Relaxed crystal structures

Ba5As3O (I4/mcm), relaxed in r2SCAN:
{"group": "I4/mcm", "cell": {"a": 8.762, "c": 15.45}, "sites": [["Ba", "4c", 0, 0, 0], ["Ba", "16l", 0.1566, 0.6566, 0.1489], ["As", "4a", 0, 0, 0.25], ["As", "8h", 0.3663, 0.8663, 0], ["O", "4b", 0, 0.5, 0.25]]}

RbBa4Sb3O (I4/mcm), relaxed in r2SCAN:
{"group": "I4/mcm", "cell": {"a": 9.025, "c": 16.601}, "sites": [["Rb", "4c", 0, 0, 0], ["Ba", "16l", 0.1563, 0.6563, 0.1549], ["Sb", "4a", 0, 0, 0.25], ["Sb", "8h", 0.3869, 0.8869, 0], ["O", "4b", 0, 0.5, 0.25]]}

Ba5Sb3O (I4/mcm), relaxed in r2SCAN:
{"group": "I4/mcm", "cell": {"a": 9.216, "c": 15.959}, "sites": [["Ba", "4c", 0, 0, 0], ["Ba", "16l", 0.1515, 0.6515, 0.1527], ["Sb", "4a", 0, 0, 0.25], ["Sb", "8h", 0.3639, 0.8639, 0], ["O", "4b", 0, 0.5, 0.25]]}
